Relaxed crystal structures

TiNiAs2 (Pnma), relaxed in r2SCAN:
{"group": "Pnma", "cell": {"a": 5.458, "b": 3.487, "c": 12.66}, "sites": [["Ti", "4c", 0.0114, 0.25, 0.1688], ["Ni", "4c", 0.0162, 0.25, 0.4095], ["As", "4c", 0.1488, 0.25, 0.6958], ["As", "4c", 0.1992, 0.25, 0.9618]]}

TiNiAs2 (P-3m1), relaxed in r2SCAN:
{"group": "P-3m1", "cell": {"a": 3.523, "c": 5.786}, "sites": [["Ti", "1a", 0, 0, 0], ["Ni", "1b", 0, 0, 0.5], ["As", "2d", "1/3", "2/3", 0.2789]]}

Pt2TiSi (P63/mmc), relaxed in r2SCAN:
{"group": "P6_3/mmc", "cell": {"a": 4.126, "c": 8.375}, "sites": [["Si", "2a", 0, 0, 0], ["Ti", "2c", "1/3", "2/3", 0.25], ["Pt", "4f", "1/3", "2/3", 0.587]]}
